Relaxed surfaces of CdInAsS (Pmn21)

Miller indices refer to the conventional cell with roughly a = 4.2 Å, b = 8.5 Å, c = 6.0 Å. A slab's termination, or an adsorbate's site, needn't be the most stable one. Unless it was free, the lattice is the bulk crystal's, which may come from another functional.

A (010) slab (4 As, 4 Cd, 4 In and 4 S atoms), relaxed in r2SCAN:
16
Lattice="4.2513 0 0 0 5.9959 0 0 0 29.2244" pbc="T T F"
S 0 1.393 7.104
Cd 2.126 2.626 7.625
In 0 0.119 9.28
As 2.126 4.606 9.281
In 2.126 3.11 11.444
As 0 1.584 11.475
Cd 0 5.957 13.528
S 2.126 4.472 13.596
S 0 1.474 15.628
Cd 2.126 2.959 15.696
As 2.126 4.582 17.749
In 0 0.112 17.78
As 0 1.608 19.943
In 2.126 3.117 19.944
Cd 0 5.624 21.6
S 2.126 4.391 22.121

A (100) slab (6 As, 6 Cd, 6 In and 6 S atoms), relaxed in r2SCAN:
24
Lattice="5.9959 0 0 0 8.4563 0 0 0 25.0082" pbc="T T F"
As 4.683 3.164 6.826
S 4.357 7.429 7.195
Cd 3.254 1.2 7.715
In 3.362 5.213 7.662
In 5.93 3.187 9.158
Cd 5.841 7.427 9.253
S 1.337 1.06 9.374
As 1.428 5.34 9.364
As 4.476 3.112 11.369
S 4.328 7.423 11.408
Cd 2.823 1.077 11.523
In 2.967 5.253 11.502
In 5.965 3.203 13.506
Cd 5.821 7.379 13.485
S 1.33 1.033 13.6
As 1.478 5.345 13.64
As 4.426 3.116 15.644
S 4.335 7.396 15.635
Cd 2.843 1.03 15.755
In 2.932 5.269 15.85
In 0.364 3.243 17.346
Cd 0.256 7.256 17.293
S 1.359 1.028 17.813
As 1.685 5.292 18.183

A (122) slab (10 As, 10 Cd, 10 In and 10 S atoms), relaxed in r2SCAN with the first 8 atoms held:
40
Lattice="10.3663 0 0 3.468 9.809 0 0 0 22.9959" pbc="T T F"
Cd 9.55 0.356 11.431
S 10.387 2.808 11.431
Cd 9.558 7.714 11.43
S 6.966 0.343 11.454
As 3.369 5.223 11.496
In 5.986 5.205 11.527
In 2.574 2.737 11.556
As 6.941 7.635 11.566
As 6.829 0.461 6.97
As 6.761 7.789 6.987
S 10.412 2.926 7.14
S 3.495 5.34 7.165
Cd 9.301 0.75 7.66
Cd 2.438 3.13 7.722
In 9.27 8.026 7.674
In 5.884 5.497 7.776
Cd 9.597 4.039 9.246
In 6.048 1.444 9.285
Cd 2.66 6.519 9.298
S 10.439 6.502 9.305
S 3.512 8.952 9.318
As 3.432 1.48 9.427
In 6.065 8.811 9.361
As 6.981 3.9 9.467
S 6.964 3.996 13.55
S 10.423 6.386 13.472
Cd 6.045 1.588 13.587
As 3.406 8.832 13.573
As 3.43 1.545 13.741
Cd 9.572 3.919 13.678
In 6.015 8.893 13.698
In 2.609 6.33 13.783
Cd 9.335 7.985 15.07
In 9.339 0.701 15.255
Cd 5.724 5.446 15.256
In 2.248 3.129 15.446
S 6.913 0.347 15.666
S 6.956 7.647 15.673
As 10.105 2.985 16.109
As 3.296 5.4 16.135
